Relaxed structures: amorphous SiO2/HfO2 with an oxide layer of 75% V and 25% Ra

Each slab has the added oxide between SiO2 below and HfO2 above. Learned potentials melted, quenched and relaxed it. DFT then relaxed only its middle, for up to 12 steps.

A slab (Hf24O113Ra2Si24V6), relaxed in r2SCAN:
169
Lattice="10.5 0 0 0 10.5 0 0 0 30" pbc="T T F"
O 10.183 8.895 5.159
O 0.717 1.18 5.382
O 9.416 6.224 5.43
O 10.373 3.712 5.508
O 7.665 4.291 5.78
O 4.187 0.811 5.877
O 5.076 3.48 5.922
Si 9.2 7.764 5.925
Si 0.645 10.102 5.854
O 7.568 8.087 5.979
O 2.205 9.547 6.01
O 2.51 2.918 6.059
Si 9.216 4.729 6.084
Si 0.905 2.618 6.185
O 4.89 8.663 6.332
Si 3.995 2.358 6.451
Si 6.223 4.49 6.528
O 5.842 6.102 6.489
Si 3.746 9.859 6.551
Si 6.169 7.696 6.788
O 10.27 10.38 7.187
O 9.73 7.758 7.46
O 9.373 4.705 7.714
O 0.59 2.769 7.805
O 4.166 2.169 8.071
O 6.368 3.982 8.055
Si 9.988 9.17 8.201
O 3.679 10.112 8.171
O 6.127 0.39 8.352
O 6.428 7.874 8.411
Si 10.389 3.931 8.727
Si 4.596 0.791 8.833
O 0.977 9.071 8.821
O 1.025 5.054 8.921
O 8.571 9.499 8.878
Si 6.922 9.436 8.973
Si 6.175 4.568 9.598
O 5.851 6.136 9.921
O 9.83 3.287 10.096
O 2.136 7.031 10.196
O 4.902 3.797 10.253
Si 1.36 8.466 10.287
O 4.505 0.847 10.44
O 7.523 4.306 10.431
Si 1.448 5.576 10.365
O 6.486 8.962 10.483
O 8.183 6.95 10.738
Si 6.608 7.321 10.776
O 10.374 8.343 10.925
O 2.328 4.378 10.969
Si 8.672 3.5 11.221
O 0.085 5.799 11.217
O 2.227 9.315 11.334
Si 3.822 4.007 11.443
Si 9.596 7.053 11.477
O 7.924 2.138 11.701
Si 4.485 1.145 12.045
O 3.769 2.597 12.241
O 4.175 5.296 12.331
O 6.023 7.204 12.282
O 9.167 4.098 12.648
O 5.917 1.142 12.798
Si 2.818 9.209 12.856
O 3.785 10.483 12.884
Si 4.724 6.628 13.028
O 9.394 7.247 13.032
Si 7.071 2.203 13.093
O 3.589 7.779 13.114
O 6.278 3.662 13.445
O 1.765 9.379 14.047
O 8.018 2.126 14.384
O 5.178 6.033 14.492
Hf 9.313 3.705 14.612
Si 9.206 7.13 14.598
O 7.645 7.565 14.841
O 0.642 3.073 14.943
V 5.846 4.461 14.949
O 9.625 5.654 15.116
O 10.143 8.145 15.396
Hf 0.654 9.889 15.642
O 9.846 0.782 15.706
O 7.299 4.687 15.834
O 4.899 3.506 15.923
V 7.085 8.405 16.265
O 5.319 8.592 16.299
O 4.46 0.854 16.405
O 7.583 10.016 16.398
O 1.786 0.982 16.562
V 0.771 2.433 16.612
O 9.363 3.178 16.745
Ra 1.322 6.285 16.78
O 4.239 6.08 16.866
Hf 8.519 1.169 17.175
V 4.664 9.928 17.248
O 6.961 2.486 17.415
O 1.579 3.616 17.354
O 7.653 7.552 17.525
O 0.582 9.287 17.527
Hf 4.945 2.349 17.85
Hf 7.995 4.364 17.87
O 3.199 9.438 17.868
O 0.043 1.526 18.294
V 4.426 5.783 18.416
O 4.085 4.063 18.499
O 5.563 0.15 18.555
Hf 1.601 0.08 18.716
O 9.499 5.571 18.657
O 6.337 5.008 18.843
O 3.071 1.593 18.927
O 8.52 0.377 18.984
O 2.849 6.4 19.017
O 5.366 7.361 19.011
O 8.603 3.33 19.617
Ra 9.144 8.321 19.707
O 5.913 2.434 19.753
O 1.363 8.889 19.956
Hf 9.609 1.673 20.259
Hf 6.062 0.554 20.492
Hf 9.754 4.855 20.508
O 0.64 3.376 20.574
Hf 2.338 7.432 20.636
O 6.699 8.97 20.597
Hf 2.636 2.473 20.697
V 5.466 7.768 20.663
O 0.935 0.829 20.774
Hf 5.924 4.229 20.752
O 4.064 8.628 20.907
O 4.765 6.049 21.066
O 0.744 6.196 21.061
O 4.228 0.862 21.192
O 7.905 0.956 21.229
O 4.074 3.673 21.178
O 7.818 5.436 21.153
O 2.558 7.376 22.749
O 6.062 7.372 22.747
O 2.56 2.126 22.751
O 6.059 2.124 22.751
O 9.565 2.128 22.752
O 9.57 7.378 22.75
O 2.556 4.848 22.947
O 6.058 4.846 22.944
O 9.56 4.849 22.944
O 6.059 10.096 22.945
O 9.562 10.099 22.949
O 2.561 10.099 22.95
Hf 0.811 0.714 23.237
Hf 4.309 0.712 23.236
Hf 7.809 0.711 23.236
Hf 0.808 5.965 23.233
Hf 4.307 5.96 23.229
Hf 7.808 5.961 23.232
Hf 2.555 3.376 24.336
Hf 6.056 3.374 24.336
Hf 9.559 3.378 24.336
Hf 2.56 8.624 24.336
Hf 6.059 8.622 24.334
Hf 9.562 8.627 24.338
O 0.809 2.084 24.709
O 4.308 2.079 24.709
O 7.805 2.079 24.707
O 0.809 7.332 24.71
O 4.311 7.327 24.703
O 7.81 7.329 24.703
O 0.805 4.526 24.762
O 4.308 4.52 24.757
O 7.808 4.522 24.758
O 0.811 9.774 24.766
O 4.311 9.769 24.761
O 7.808 9.771 24.762

A slab (Hf24O113Ra2Si24V6), relaxed in r2SCAN:
169
Lattice="10.5 0 0 0 10.5 0 0 0 30" pbc="T T F"
O 1.71 0.561 5.131
O 2.025 3.406 5.258
O 2.77 6.049 5.521
O 9.518 6.581 5.511
O 8.828 3.955 5.569
O 4.935 7.755 5.634
O 2.35 8.626 5.639
O 10.242 9.147 5.605
Si 1.447 2 5.852
O 10.325 1.927 5.974
Si 1.227 9.735 5.974
O 7.623 1.511 6.079
Si 3.375 7.465 6.089
Si 2.111 4.739 6.234
O 7.717 8.217 6.185
Si 8.882 2.516 6.346
Si 9.323 7.994 6.293
Si 9.522 5.212 6.353
Si 6.15 8.318 6.605
O 0.576 4.932 6.733
O 5.924 9.937 6.698
Si 6.875 0.625 7.245
O 2.175 1.933 7.309
O 3.033 4.495 7.53
O 1.116 10.161 7.564
O 8.635 5.38 7.721
O 3.365 7.484 7.714
O 9.944 7.774 7.799
O 8.842 2.826 7.944
O 5.944 7.46 7.985
O 8.086 10.448 8.091
O 5.98 1.523 8.238
Si 1.67 0.915 8.461
Si 8.258 4.146 8.696
Si 4.543 7.228 8.804
O 6.67 3.954 8.919
Si 3.373 4.426 9.095
O 4.256 3.107 9.345
O 2.815 0.242 9.375
Si 5.784 2.679 9.35
Si 10.094 7.97 9.405
O 0.778 1.812 9.48
O 4.23 5.768 9.457
Si 8.226 10.288 9.704
O 9.583 9.449 9.841
O 2.072 4.126 10.027
O 4.524 8.318 9.973
O 9.042 4.247 10.079
O 1.069 7.792 10.143
O 9.097 6.961 10.206
O 6.849 9.616 10.285
O 8.456 1.148 10.551
Si 1.44 2.753 10.659
O 6.171 2.265 10.863
Si 5.404 9.263 10.937
Si 2.921 0.311 10.996
O 4.48 0.035 11.308
O 2.514 1.817 11.442
Si 9.454 4.012 11.614
Si 7.514 1.868 11.667
O 0.31 3.161 11.715
Si 1.239 8.264 11.738
O 1.908 9.743 11.697
Si 9.194 6.905 11.835
O 8.254 3.162 12.294
O 9.726 5.447 12.296
O 10.189 8.118 12.281
O 5.578 8.487 12.325
O 7.722 7.023 12.445
O 7.219 0.842 12.873
O 2.093 7.417 12.86
Si 6.572 7.72 13.3
O 5.742 6.729 14.256
O 7.258 8.81 14.305
V 6.906 0.053 14.414
V 1.764 6.934 14.594
O 5.412 0.302 14.817
O 0.175 7.072 14.77
O 2.117 5.279 14.936
O 7.98 0.512 15.716
V 5.918 7.061 16.022
O 2.385 7.86 15.986
O 8.156 3.338 16.448
V 1.932 4.276 16.492
O 3.223 3.332 16.621
O 7.368 6.586 16.563
O 0.461 3.317 16.684
O 5.379 8.556 16.724
O 4.688 6.168 16.797
Ra 9.854 7.626 17.283
V 7.822 0.603 17.48
V 9.326 3.467 17.549
Hf 3.67 7.878 17.59
O 2.004 5.466 17.706
O 6.193 1.024 17.807
O 9.475 5.144 17.836
O 9.258 1.449 17.957
Ra 5.814 4.03 17.992
O 8.218 9.614 18.158
O 3.703 9.538 18.743
O 8.305 3.48 19.232
O 3.642 6.891 19.352
O 0.643 9.35 19.465
O 3.786 4.072 19.56
O 7.816 6.507 19.576
Hf 5.631 0.235 19.744
O 0.728 1.355 19.665
O 3.98 1.381 19.681
O 0.579 4.055 19.677
O 0.463 6.629 19.681
Hf 9.533 0.175 19.822
O 7.565 0.906 19.879
Hf 2.248 5.225 19.894
Hf 2.318 0.088 19.952
Hf 9.35 5.21 20.006
O 5.814 8.896 20.532
O 5.982 3.6 20.921
O 9.123 8.988 20.932
Hf 7.637 2.591 21.133
Hf 4.092 2.822 21.148
Hf 7.496 7.643 21.113
Hf 0.53 7.965 21.113
Hf 0.628 2.716 21.219
Hf 4.102 7.725 21.151
O 2.469 9.052 21.247
O 9.278 3.809 21.529
O 2.303 3.854 21.534
O 5.723 1.144 21.587
O 9.458 1.222 21.572
O 2.323 1.275 21.64
O 2.355 6.523 21.579
O 9.334 6.548 21.667
O 5.763 6.613 21.665
O 0.563 2.42 23.273
O 4.069 2.416 23.279
O 7.57 2.423 23.284
O 0.568 7.666 23.269
O 4.078 7.664 23.274
O 7.585 7.671 23.278
O 0.573 5.138 23.471
O 4.075 5.137 23.475
O 7.574 5.144 23.481
O 0.571 10.392 23.463
O 4.076 10.389 23.466
O 7.575 10.393 23.474
Hf 2.322 1.004 23.752
Hf 5.825 1.007 23.765
Hf 9.322 1.011 23.758
Hf 2.324 6.25 23.756
Hf 5.825 6.255 23.763
Hf 9.327 6.259 23.76
Hf 0.57 3.667 24.863
Hf 4.07 3.666 24.867
Hf 7.572 3.673 24.871
Hf 0.574 8.92 24.853
Hf 4.076 8.918 24.857
Hf 7.58 8.921 24.863
O 2.315 2.37 25.228
O 5.817 2.373 25.241
O 9.323 2.378 25.236
O 2.324 7.623 25.222
O 5.83 7.624 25.233
O 9.334 7.627 25.235
O 2.321 4.814 25.29
O 5.819 4.816 25.295
O 9.324 4.821 25.292
O 2.325 10.064 25.277
O 5.825 10.064 25.287
O 9.327 10.071 25.285

A slab (Hf24O113Ra2Si24V6), relaxed in r2SCAN:
169
Lattice="10.5 0 0 0 10.5 0 0 0 30" pbc="T T F"
O 8.546 9.016 5.115
O 9.991 1.163 5.312
O 8.214 6.169 5.345
O 1.482 3.083 5.74
O 9.409 3.753 5.758
O 6.736 4.058 5.941
Si 7.879 7.685 5.879
Si 9.007 10.452 5.867
O 2.165 5.665 6.024
O 6.249 7.796 6.034
O 7.59 0.715 6.083
Si 10.462 2.546 6.101
Si 8.198 4.75 6.188
O 3.49 7.952 6.327
O 4.088 3.887 6.361
Si 2.477 4.132 6.508
O 5.176 10.099 6.55
Si 4.969 8.501 6.772
Si 2.273 7.023 6.922
Si 5.566 3.624 6.989
O 0.841 7.789 6.971
Si 6.334 0.602 7.102
O 9.816 9.944 7.192
O 5.664 2.043 7.302
O 8.616 7.689 7.316
O 10.492 2.224 7.684
Si 10.016 8.405 7.693
O 8.33 4.993 7.804
O 2.137 4.033 8.093
O 5.89 4.426 8.388
O 2.608 6.528 8.447
O 4.992 8.235 8.361
O 6.987 0.029 8.467
Si 7.31 4.896 9.069
Si 10.48 1.729 9.188
Si 2.378 5.164 9.252
O 10.209 8.233 9.251
O 9.038 1.169 9.52
O 1.146 0.7 9.626
O 2.603 9.089 9.626
Si 4.195 8.714 9.714
Si 7.737 0.345 9.85
O 7.185 6.32 9.873
O 0.063 3.061 10.015
O 7.867 3.877 10.238
O 3.609 4.682 10.188
O 1.126 5.349 10.275
O 4.878 10.084 10.265
O 4.244 2.19 10.527
O 8.268 9.503 10.565
Si 1.675 10.021 10.603
Si 9.613 8.612 10.695
O 6.753 1.21 10.788
O 4.317 7.567 10.857
Si 5.186 0.975 11.044
Si 0.647 4.033 11.108
Si 3.532 3.454 11.25
Si 7.584 6.734 11.416
O 0.398 9.332 11.359
O 9.108 7.302 11.477
O 1.966 3.27 11.682
Si 8.285 4.034 11.826
O 2.56 0.039 11.851
O 9.895 4.312 12.084
O 6.585 7.831 12.054
O 7.54 5.391 12.313
Si 4.997 7.708 12.326
O 4.884 0.861 12.637
O 4.277 3.796 12.649
O 7.856 2.795 12.775
Si 3.653 10.39 13.037
O 4.303 8.916 13.121
O 4.82 6.436 13.295
O 2.17 5.634 13.475
V 3.773 5.117 13.728
O 2.962 0.233 14.46
V 7.876 2.62 14.568
O 1.891 8.136 14.738
Hf 0.953 6.297 15.028
O 9.552 6.856 15.03
O 9.5 2.375 15.108
O 7.492 4.063 15.199
O 3.947 4.743 15.287
O 7.01 1.402 15.453
O 0.752 4.303 15.454
V 2.392 9.49 15.604
O 7.517 8.557 15.931
V 8.342 7.235 16.275
V 10.136 3.465 16.466
O 1.125 10.049 16.53
O 3.668 9.179 16.699
O 7.098 6.066 16.844
O 1.561 6.435 16.873
O 5.879 3.571 17.328
O 9.571 5.022 17.323
Hf 7.564 1.063 17.414
O 0.592 2.538 17.384
O 8.364 2.94 17.402
V 7.264 4.396 17.516
O 9.159 0.04 17.613
Ra 3.125 3.834 17.722
O 9.197 7.643 17.749
Hf 0.248 6.376 18.337
O 5.862 0.23 18.377
Hf 0.411 10.247 18.494
Hf 4.118 9.797 18.587
O 2.496 0.499 18.716
O 1.088 8.329 19.052
O 1.11 4.788 19.197
O 7.088 4.812 19.239
O 7.764 1.477 19.445
O 4.476 8.085 19.473
Ra 7.426 8.012 19.772
O 0.463 1.185 19.942
O 4.077 5.301 19.929
O 4.628 2.704 20.128
O 9.679 9.62 20.338
O 9.977 6.508 20.438
O 4.267 0.096 20.526
Hf 5.982 1.182 20.489
Hf 2.472 1.17 20.699
Hf 5.755 4.39 20.675
Hf 9.104 1.211 20.881
Hf 3.988 6.925 20.942
O 9.599 3.138 20.976
Hf 0.412 4.511 20.979
Hf 0.473 8.233 20.978
O 6.87 2.839 21.428
O 1.863 3.034 21.375
O 5.908 6.378 21.4
O 1.952 6.639 21.38
O 1.778 9.869 21.401
O 7.216 10.296 21.369
O 3.34 1.204 22.989
O 8.593 1.206 22.998
O 3.339 4.707 22.991
O 8.589 4.709 22.998
O 3.341 8.206 22.99
O 8.592 8.205 22.997
O 0.813 1.211 23.189
O 6.065 1.213 23.189
O 0.811 4.71 23.186
O 6.064 4.712 23.189
O 0.814 8.21 23.188
O 6.066 8.212 23.191
Hf 1.927 2.961 23.474
Hf 7.179 2.962 23.481
Hf 1.928 6.46 23.474
Hf 7.18 6.461 23.483
Hf 1.929 9.96 23.475
Hf 7.18 9.961 23.482
Hf 4.592 1.209 24.575
Hf 9.845 1.21 24.581
Hf 4.592 4.71 24.575
Hf 9.845 4.71 24.58
Hf 4.592 8.21 24.576
Hf 9.844 8.21 24.58
O 3.297 2.958 24.945
O 3.299 6.462 24.946
O 3.299 9.958 24.947
O 0.49 2.961 25.002
O 5.738 2.961 25.003
O 8.549 2.962 24.954
O 0.492 6.459 25.001
O 5.739 6.46 25.003
O 8.55 6.462 24.956
O 0.491 9.961 25.001
O 5.739 9.963 25.002
O 8.551 9.957 24.955

A slab (Hf24O113Ra2Si24V6), relaxed in r2SCAN:
169
Lattice="10.5 0 0 0 10.5 0 0 0 30" pbc="T T F"
O 1.194 2.421 5.085
O 9.444 0.815 5.444
O 3.773 2.955 5.51
O 1.853 4.984 5.468
O 1.628 7.661 5.563
O 5.391 8.342 5.719
O 7.312 9.922 5.744
Si 2.246 3.444 5.803
O 3.962 6.274 5.789
O 5.031 0.62 5.859
Si 0.433 1.247 5.907
O 1.341 10.381 5.864
O 9.752 8.802 6.033
Si 2.404 6.354 6.158
O 6.418 5.698 6.29
Si 0.856 8.887 6.301
Si 5.823 9.786 6.332
Si 8.786 10.09 6.296
Si 4.861 2.137 6.417
O 6.269 3.005 6.429
Si 5.295 6.881 6.432
Si 6.443 4.4 7.282
O 0.125 1.775 7.41
O 2.088 3.343 7.402
O 2.34 6.485 7.787
O 1.108 8.76 7.899
O 8.699 10.322 7.912
O 4.353 1.982 7.968
O 5.27 7.155 8.034
O 5.719 9.681 7.961
O 5.158 4.375 8.277
O 7.704 4.504 8.313
Si 0.986 2.712 8.39
Si 1.553 7.498 8.8
Si 5.941 8.342 8.89
O 0.121 3.906 9.037
Si 4.894 2.98 9.086
O 7.528 8.224 9.132
Si 8.457 9.554 9.333
O 1.946 1.964 9.428
O 6.207 2.16 9.52
O 0.559 6.525 9.613
Si 7.852 4.324 9.949
O 2.547 8.18 9.875
Si 0.035 5.093 10.142
O 7.691 0.157 10.2
O 8.447 2.834 10.303
O 5.107 8.577 10.271
O 9.667 9.04 10.289
Si 7.343 1.667 10.534
O 4.207 3.4 10.486
O 8.97 5.359 10.452
O 3.388 0.099 10.741
Si 2.16 1.16 10.79
Si 3.614 8.961 10.797
O 0.787 0.37 10.907
O 6.499 4.623 10.87
O 0.778 4.511 11.453
Si 5.111 4.186 11.606
Si 10.349 9.771 11.572
O 2.215 2.251 11.999
O 6.89 1.716 12.063
O 3.363 8.497 12.336
O 4.124 5.23 12.373
O 9.288 0.098 12.468
Si 1.115 3.349 12.525
O 0.762 8.824 12.503
O 10.311 2.539 13.014
O 5.279 3.32 13.017
Si 2.144 8.788 13.376
Si 9.595 1.197 13.627
O 1.899 4.155 13.718
V 6.373 1.87 13.754
V 3.662 4.213 13.849
O 5.542 0.557 13.97
O 2.541 10.265 14.052
O 8.173 1.632 14.286
O 3.628 2.451 14.65
O 1.907 7.749 14.568
O 10.458 0.509 14.767
O 4.024 5.045 15.142
V 3.061 0.973 15.218
O 6.384 2.658 15.43
O 9.295 3.457 15.975
O 1.836 1.432 16.255
V 8.001 2.42 16.267
O 4.606 8.158 16.348
O 4.276 0.399 16.378
O 0.198 5.782 16.403
Hf 1.1 7.473 16.356
Hf 0.12 0.144 16.723
O 10.126 8.761 16.66
O 8.69 0.908 16.828
O 2.067 9.402 17.02
V 3.837 9.295 17.122
Ra 4.333 3.203 17.561
Hf 9.62 4.703 17.647
O 7.487 3.095 17.748
O 2.526 6.748 17.716
O 8.154 5.85 18.011
O 0.34 0.531 18.776
O 4.019 9.229 18.835
Ra 7.345 9.973 18.775
O 0.469 5.552 19.11
O 3.075 1.295 19.327
O 5.805 1.704 19.331
O 9.735 3.283 19.273
V 2.176 6.274 19.292
O 6.016 7.872 19.306
O 5.853 4.706 19.432
O 2.972 4.774 19.352
O 1.297 8.16 19.514
Hf 2.172 10.086 19.576
Hf 7.201 6.372 19.704
Hf 7.289 3.035 19.895
O 8.685 7.798 20.157
O 8.358 1.395 20.496
Hf 10.261 1.506 20.523
O 3.401 6.775 20.6
O 8.255 4.822 20.71
Hf 4.503 1.341 20.889
Hf 10.208 4.708 20.881
Hf 10.381 8.204 20.933
Hf 4.821 8.382 20.889
Hf 4.488 4.803 20.958
O 3.614 3.085 21.206
O 3.359 9.945 21.167
O 0.599 10.157 21.21
O 5.94 10.027 21.309
O 0.677 3.056 21.413
O 0.686 6.448 21.445
O 5.926 6.534 21.447
O 6.106 3.09 21.48
O 4.807 1.302 23.057
O 10.057 1.303 23.055
O 4.806 4.804 23.056
O 10.056 4.805 23.054
O 4.806 8.302 23.054
O 10.056 8.305 23.054
O 2.085 1.296 23.252
O 7.335 1.297 23.252
O 2.084 4.794 23.251
O 7.335 4.795 23.253
O 2.084 8.296 23.251
O 7.334 8.296 23.25
Hf 0.972 3.046 23.539
Hf 6.222 3.047 23.541
Hf 0.972 6.546 23.537
Hf 6.222 6.546 23.54
Hf 0.971 10.046 23.54
Hf 6.221 10.045 23.539
Hf 3.557 1.295 24.641
Hf 8.808 1.296 24.641
Hf 3.557 4.795 24.64
Hf 8.808 4.796 24.639
Hf 3.558 8.294 24.639
Hf 8.808 8.296 24.64
O 4.852 3.05 25.012
O 10.103 3.051 25.01
O 4.853 6.55 25.012
O 10.103 6.551 25.01
O 4.853 10.047 25.011
O 10.103 10.051 25.013
O 2.412 3.044 25.066
O 7.662 3.046 25.068
O 2.412 6.544 25.064
O 7.663 6.546 25.065
O 2.412 10.045 25.065
O 7.662 10.046 25.064

A slab (Hf24O113Ra2Si24V6), relaxed in r2SCAN:
169
Lattice="10.5 0 0 0 10.5 0 0 0 30" pbc="T T F"
O 4.05 3.231 5.197
O 6.595 4.036 5.27
O 1.349 4.02 5.45
O 7.47 6.649 5.461
O 6.12 1.372 5.607
O 5.039 7.69 5.616
O 3.249 5.728 5.68
Si 5.555 2.891 5.782
O 6.96 9.418 5.817
Si 2.902 4.169 5.93
O 9.084 4.483 5.869
Si 7.578 5.099 6.034
Si 6.583 7.89 6.097
O 8.576 0.774 6.289
Si 0.034 3.964 6.434
Si 3.808 7.034 6.444
Si 7.029 0.372 6.543
O 2.605 8.134 6.554
O 0.008 2.388 6.822
O 0.534 10.145 6.786
Si 9.966 0.881 7.099
O 5.448 2.96 7.389
Si 1.488 8.949 7.44
O 2.979 3.756 7.521
O 0.316 5.029 7.626
O 6.995 5.216 7.57
O 6.71 7.757 7.721
O 4.504 6.445 7.818
O 0.514 7.755 7.996
O 6.599 0.377 8.168
Si 4.164 3.02 8.345
Si 6.077 6.374 8.288
O 2.411 9.719 8.526
O 9.461 0.794 8.628
Si 0.559 6.25 8.637
O 3.743 1.508 8.754
O 1.302 1.631 9.107
Si 2.532 0.64 9.321
O 9.644 5.973 9.482
O 1.833 6.057 9.64
Si 10.305 1.734 9.695
O 9.924 3.3 9.684
O 4.78 3.768 9.675
O 4.658 9.673 9.654
Si 6.212 10.254 9.654
O 7.546 4.036 9.945
O 6.045 6.098 9.854
Si 9.072 4.596 10.166
Si 6.064 4.523 10.314
O 6.829 8.945 10.496
O 6.627 0.968 10.694
O 2.711 0.211 10.876
Si 3.591 9.346 10.909
O 2.497 8.127 10.989
O 10.387 1.164 11.186
Si 2.272 6.505 11.168
O 9.183 4.905 11.731
O 3.754 6.092 11.723
O 5.902 4.681 11.931
Si 6.201 8.829 12.019
O 4.605 9.201 12.147
O 1.177 5.801 12.164
Si 7.053 1.067 12.297
Si 5.128 6.005 12.576
O 6.152 7.291 12.581
O 8.5 1.662 12.723
Si 10.127 1.746 12.686
Si 10.413 4.885 12.79
O 6.061 2.193 12.888
O 0.239 3.254 12.879
O 6.929 10.019 12.86
O 0.291 0.735 13.775
V 5.888 3.642 13.933
O 4.962 5.389 14.05
O 9.848 5.489 14.147
O 9.226 9.05 14.341
O 7.266 4.165 14.764
O 4.923 2.968 15.021
V 10.099 10.156 15.046
O 6.218 0.451 15.613
O 9.032 0.793 15.825
Hf 8.733 5.353 15.837
O 0.602 9.25 16.23
O 1.809 4.233 16.402
V 7.434 0.753 16.64
O 9.545 3.771 16.572
O 10.206 6.561 16.673
O 2.381 7.056 16.707
Ra 5.267 8.455 16.703
O 3.339 10.264 16.784
Ra 4.675 4.739 16.895
V 0.914 7.692 17.081
O 7.411 6.066 17.194
V 0.602 3.794 17.372
O 7.512 9.784 17.531
O 7.109 2.191 17.552
O 3.701 2.467 17.778
V 3.775 0.773 17.992
O 0.961 2.255 17.964
O 5.254 0.268 18.731
O 0.958 7.682 18.844
O 1.025 4.613 19.004
O 3.759 7.565 19.14
O 6.276 4.436 19.18
O 8.835 4.396 19.228
O 6.323 7.898 19.174
O 8.826 7.907 19.347
O 3.522 4.548 19.378
Hf 7.503 6.171 19.387
O 2.864 0.81 19.514
O 8.575 0.903 19.459
Hf 2.345 2.823 19.503
Hf 7.563 2.776 19.473
Hf 2.356 6.271 19.647
Hf 7.57 9.516 19.581
O 0.664 9.784 20.605
O 5.969 2.428 20.67
O 0.73 2.599 20.716
Hf 4.631 0.704 20.829
Hf 4.993 4.378 20.809
Hf 10.095 4.486 20.797
Hf 4.9 7.911 20.758
Hf 10.243 8.029 20.763
Hf 10.064 0.875 20.853
O 6.059 6.143 20.949
O 6.088 9.743 20.94
O 0.824 6.239 21.002
O 3.515 2.67 21.231
O 8.756 6.071 21.196
O 8.741 2.775 21.265
O 3.528 6.183 21.312
O 3.603 9.545 21.327
O 8.766 9.602 21.304
O 4.689 0.894 22.925
O 9.938 0.895 22.919
O 4.687 4.391 22.926
O 9.936 4.392 22.921
O 4.684 7.889 22.919
O 9.934 7.89 22.914
O 2.159 0.894 23.119
O 7.406 0.89 23.116
O 2.157 4.392 23.12
O 7.406 4.389 23.118
O 2.153 7.892 23.109
O 7.404 7.891 23.108
Hf 3.273 2.643 23.41
Hf 8.522 2.64 23.403
Hf 3.27 6.143 23.404
Hf 8.52 6.141 23.397
Hf 3.27 9.641 23.401
Hf 8.52 9.64 23.395
Hf 0.684 0.89 24.506
Hf 5.935 0.888 24.51
Hf 0.681 4.391 24.509
Hf 5.934 4.39 24.511
Hf 0.681 7.891 24.501
Hf 5.934 7.888 24.504
O 1.827 2.642 24.933
O 4.636 2.644 24.889
O 7.079 2.638 24.93
O 9.885 2.643 24.881
O 1.826 6.144 24.927
O 4.635 6.144 24.881
O 7.078 6.142 24.925
O 9.883 6.146 24.877
O 1.828 9.638 24.926
O 4.636 9.639 24.876
O 7.08 9.637 24.926
O 9.886 9.642 24.871
